Relaxed structures: I41/amd Sn(101) on Pnnm NiSb2(010)

4 cells of Sn(101) on 4 of NiSb2(010), with [1-3-1] along [102]; the film is strained by +4.8% and −2.2% in the plane and −1.0% along its normal. The learned potential PET-MAD placed the film on the substrate, for up to three pairs of terminations. DFT then relaxed up to 6 Å on each side of the interface, with the rest of the substrate held and the rest of the film rigid, and the same atoms of each slab alone.

The interface (Ni16Sb32Sn40), relaxed in r2SCAN+rVV10:
88
Lattice="7.6959 5.172 0 -7.6959 5.172 0 0 0 38.4" pbc="T T F"
Sb -3.85 3.718 6.872
Sb -0.002 3.718 6.872
Sb 3.846 3.718 6.872
Sb -0.002 8.89 6.872
Ni -1.926 2.536 7.977
Ni 1.922 2.536 7.977
Ni -1.926 7.708 7.977
Ni 1.922 7.708 7.977
Sb 0 0.966 8.503
Sb -3.848 6.138 8.503
Sb 0 6.138 8.503
Sb 3.848 6.138 8.503
Sb -1.925 3.743 10.1
Sb 1.923 3.743 10.1
Sb -1.925 8.915 10.1
Sb 1.923 8.915 10.1
Ni -0.001 0.005 10.945
Ni -3.849 5.177 10.945
Ni -0.001 5.177 10.945
Ni 3.847 5.177 10.945
Sb -1.924 1.45 11.819
Sb 1.924 1.45 11.819
Sb -1.924 6.622 11.819
Sb 1.924 6.622 11.819
Sb 3.856 4.039 13.178
Sb -3.841 4.085 13.221
Sb -0.006 4.06 13.192
Sb -0.001 9.234 13.204
Ni -1.925 2.601 14.078
Ni 1.923 2.598 14.051
Ni -1.919 7.776 14.095
Ni 1.932 7.784 14.072
Sb 0.004 6.346 14.942
Sb 3.852 6.318 14.912
Sb 0.016 1.162 14.955
Sb -3.853 6.357 15.014
Sb 1.898 3.738 16.302
Sb -1.956 3.708 16.392
Sb -1.865 8.85 16.434
Sb 1.988 8.913 16.374
Ni 3.843 5.145 17.107
Ni 0.003 5.157 17.133
Ni -7.622 5.192 17.186
Ni -3.837 5.22 17.262
Sb -1.923 1.294 18.023
Sb 1.906 6.529 18.122
Sb 1.94 1.558 18.215
Sb -1.862 6.464 18.197
Sn 3.725 3.81 19.292
Sn -0.162 4.066 19.481
Sn 0.623 9.169 19.471
Sn -4.098 4.513 19.836
Sn 4.689 7.023 20.668
Sn -1.659 7.889 20.807
Sn 0.088 1.348 21
Sn 2.007 5.421 20.997
Sn -4.14 6.148 22.455
Sn -0.3 3.647 22.927
Sn 5.509 4.919 22.9
Sn 1.571 7.551 22.938
Sn 2.751 3.721 23.435
Sn -1.251 6.413 23.439
Sn -3.134 2.622 23.604
Sn -6.807 5.186 23.561
Sn 0.136 2.18 25.551
Sn -3.712 4.766 25.551
Sn 2.06 6.059 25.551
Sn -1.788 8.645 25.551
Sn 3.114 2.445 26.224
Sn -0.734 5.031 26.224
Sn 5.038 6.324 26.224
Sn 1.19 8.91 26.224
Sn 0.618 0.661 28.455
Sn -3.23 3.247 28.455
Sn 2.541 4.54 28.455
Sn -1.306 7.126 28.455
Sn -0.258 3.569 28.924
Sn 5.514 4.862 28.924
Sn -4.106 6.155 28.924
Sn 1.666 7.448 28.924
Sn 2.982 3.028 31.119
Sn -0.866 5.614 31.119
Sn 4.906 6.907 31.119
Sn 1.058 9.493 31.119
Sn 0.205 1.968 31.485
Sn -3.643 4.554 31.485
Sn 2.129 5.848 31.485
Sn -1.719 8.434 31.485

The strained slab of I41/amd Sn(101) alone (Sn40), relaxed in r2SCAN+rVV10:
40
Lattice="7.6959 5.172 0 -7.6959 5.172 0 0 0 25.6" pbc="T T F"
Sn 0.37 1.653 7.372
Sn -3.478 4.239 7.372
Sn 2.292 5.534 7.37
Sn -1.556 8.12 7.37
Sn 3.146 2.74 7.474
Sn -0.702 5.326 7.474
Sn 5.071 6.617 7.472
Sn 1.223 9.203 7.472
Sn -0.154 3.373 9.74
Sn 5.618 4.666 9.74
Sn -4.002 5.959 9.74
Sn 1.77 7.252 9.74
Sn -3.003 2.566 10.328
Sn 2.769 3.86 10.329
Sn -6.851 5.152 10.328
Sn -1.079 6.446 10.329
Sn 0.241 2.101 12.47
Sn -3.607 4.687 12.47
Sn 2.165 5.98 12.47
Sn -1.683 8.566 12.47
Sn 3.219 2.366 13.143
Sn -0.629 4.952 13.143
Sn 5.143 6.245 13.143
Sn 1.295 8.831 13.143
Sn 0.722 0.582 15.374
Sn -3.125 3.168 15.374
Sn 2.646 4.461 15.374
Sn -1.202 7.047 15.374
Sn -0.153 3.49 15.842
Sn 5.619 4.783 15.842
Sn -4.001 6.076 15.842
Sn 1.771 7.369 15.842
Sn 3.087 2.949 18.038
Sn -0.761 5.535 18.038
Sn 5.011 6.828 18.038
Sn 1.163 9.414 18.038
Sn 0.31 1.889 18.404
Sn -3.538 4.476 18.404
Sn 2.234 5.768 18.404
Sn -1.614 8.354 18.404
